Relaxed point defects in AgNa9Te10Ba10F10 (P-4)

Each is one defect in a periodic cell, named by the atoms that it adds and removes. Nearby atoms may have rearranged, and its site needn't be the most stable one. Unless it was free, the lattice is the bulk crystal's, which may come from another functional.

K in place of one Ba atom (Ag2Ba19F20KNa18Te20, charge -1), relaxed in r2SCAN+rVV10:
80
Lattice="0 10.3429 -10.0127 10.3429 0 -10.0127 -10.3429 0 -10.0127" pbc="T T T"
Ba -1.059 8.275 -26.346
F -3.048 9.407 -25.074
F 1.048 7.246 -25.022
Ba -0.013 5.179 -23.677
Ba 2.06 9.316 -23.656
Te 3.109 6.188 -21.997
Te -0.971 8.338 -21.957
Te 5.165 10.33 -21.993
Na -2.081 6.209 -20.077
Na -6.209 8.277 -20.09
Na -3.062 9.311 -20.074
Ag 0.002 0.004 -20.016
Na -1.023 3.06 -20.032
Na 2.065 4.131 -20.022
Na 1.028 7.278 -20.01
Na 4.128 8.277 -20.022
Na 7.285 9.323 -20.018
Ag 0.009 10.32 -20.02
Te -2.001 1.01 -18.095
Te 4.143 3.091 -18.052
Te -0.006 5.172 -18.059
Te -4.154 7.247 -18.07
Te 6.19 7.246 -18.06
Te -8.325 9.325 -18.096
Te 2.015 9.343 -18.088
Ba 1.028 2.053 -16.383
Ba -3.09 4.141 -16.362
Ba -7.254 6.202 -16.361
Ba -1.028 8.289 -16.397
Ba 7.24 4.175 -16.295
Ba 3.119 6.212 -16.298
Ba 5.184 10.314 -16.303
F 5.121 5.078 -15.059
F 4.021 8.333 -15.075
F 0.019 0.008 -15.01
F 3.102 1.025 -15.024
F 6.223 2.041 -15.025
F -4.116 2.086 -15.022
F -1.033 3.092 -15.018
F -8.283 4.128 -15.006
F 2.044 4.108 -15.003
F -5.169 5.179 -15.024
F -2.069 6.228 -15.016
F 8.372 6.181 -15.046
F 1.002 7.247 -15.014
F -6.216 8.279 -15.031
F -3.1 9.308 -15.027
F 0 10.34 -15.019
Ba -6.201 3.095 -13.684
Ba 4.145 3.103 -13.673
Ba -0.005 5.171 -13.678
Ba -4.139 7.253 -13.686
K 6.197 7.254 -13.735
Ba -2.058 1.013 -13.637
Ba 2.065 9.308 -13.641
Te -5.174 0.026 -11.995
Te 7.243 4.118 -11.996
Te -3.093 4.156 -11.99
Te 3.067 6.19 -11.999
Te -9.336 2.011 -11.939
Te 1.011 2.015 -11.942
Te -1.016 8.337 -11.946
Na 5.169 5.18 -10.06
Na -7.278 1.02 -10.012
Na 3.06 1.022 -10.007
Na -4.132 2.064 -10.018
Na 6.218 2.054 -10.013
Na -1.017 3.058 -10.016
Na 2.064 4.136 -10.013
Na -5.167 5.161 -10.004
Na -2.064 6.212 -10.007
Na 1.008 7.276 -10.012
Te -2.022 1.006 -8.086
Te 4.161 3.097 -8.035
Te -0.002 5.158 -8.043
Ba -5.171 0 -6.356
Ba 1.028 2.055 -6.37
F 3.086 1.045 -5.001
F -1.017 3.083 -4.994
Ba -2.054 1.026 -3.635

K in place of one Ba atom (Ag2Ba19F20KNa18Te20, atomic moments summing to 0.6 μB), relaxed in r2SCAN+rVV10:
80
Lattice="0 10.3429 -10.0127 10.3429 0 -10.0127 -10.3429 0 -10.0127" pbc="T T T"
Ba -1.033 8.284 -26.406
F 1.026 7.249 -25.037
F -3.073 9.315 -25.036
F 0.011 10.337 -25.042
Ba -0.013 5.18 -23.702
Ba 2.056 9.31 -23.668
Te 3.079 6.16 -21.998
Te 5.15 10.336 -22.004
Te -0.992 8.335 -21.945
Na -6.212 8.273 -20.103
Ag -0.018 0.011 -20.013
Na -1.04 3.082 -20.026
Na 2.044 4.098 -20.003
Na -2.074 6.223 -20.018
Na 1.021 7.26 -20.015
Na 4.118 8.271 -20.023
Na -3.062 9.331 -20.025
Na 7.256 9.338 -20.02
Ag 0.005 10.34 -20.013
Te -2.006 1.013 -18.092
Te 4.142 3.084 -18.057
Te -0.017 5.161 -18.055
Te 6.19 7.247 -18.056
Te -8.34 9.335 -18.131
Te 2.003 9.331 -18.112
Te -4.157 7.258 -18.048
Ba 1.032 2.054 -16.391
Ba 7.256 4.144 -16.359
Ba -7.255 6.186 -16.358
Ba -5.168 10.336 -16.37
Ba -3.089 4.154 -16.34
Ba 3.076 6.228 -16.307
Ba -1.003 8.305 -16.343
Ba 5.137 10.332 -16.301
F 0.974 7.149 -15.067
F 4.215 8.225 -15.078
F 3.095 1.011 -15.034
F -4.097 2.075 -15.023
F 6.222 2.061 -15.045
F -1.019 3.096 -15.018
F -8.288 4.128 -14.989
F 2.064 4.091 -15.01
F -5.179 5.172 -15.013
F 5.182 5.152 -15.027
F -2.073 6.233 -14.986
F 8.28 6.233 -15.013
F -6.235 8.276 -15.035
F -3.119 9.314 -15.016
Ba -2.046 1.03 -13.657
Ba -6.198 3.069 -13.687
Ba 4.148 3.081 -13.696
Ba 0.018 5.177 -13.682
Ba -4.157 7.258 -13.694
Ba 6.188 7.257 -13.687
K 2.075 9.299 -13.74
Te -5.136 0.011 -12.012
Te -3.076 4.189 -11.994
Te 7.256 4.153 -11.994
Te 3.096 6.149 -12.004
Te -9.363 1.961 -11.932
Te 1.004 1.993 -11.936
Te -0.984 8.392 -11.936
Na -7.25 0.988 -10.069
Na 1.053 7.272 -10.066
Na 3.067 1.022 -10.004
Na -4.115 2.068 -10.024
Na 6.205 2.069 -10.021
Na -1.011 3.079 -10.009
Na 2.079 4.114 -9.993
Na -5.173 5.163 -10.01
Na 5.171 5.163 -10.009
Na -2.046 6.244 -9.997
Te -2.003 1.013 -8.089
Te 4.164 3.088 -8.024
Te 0.02 5.189 -8.04
Ba 1.04 2.022 -6.332
F -0.104 0.054 -5.054
F 3.139 1.12 -5.055
F -1.033 3.116 -5.002
Ba -2.062 1.038 -3.655
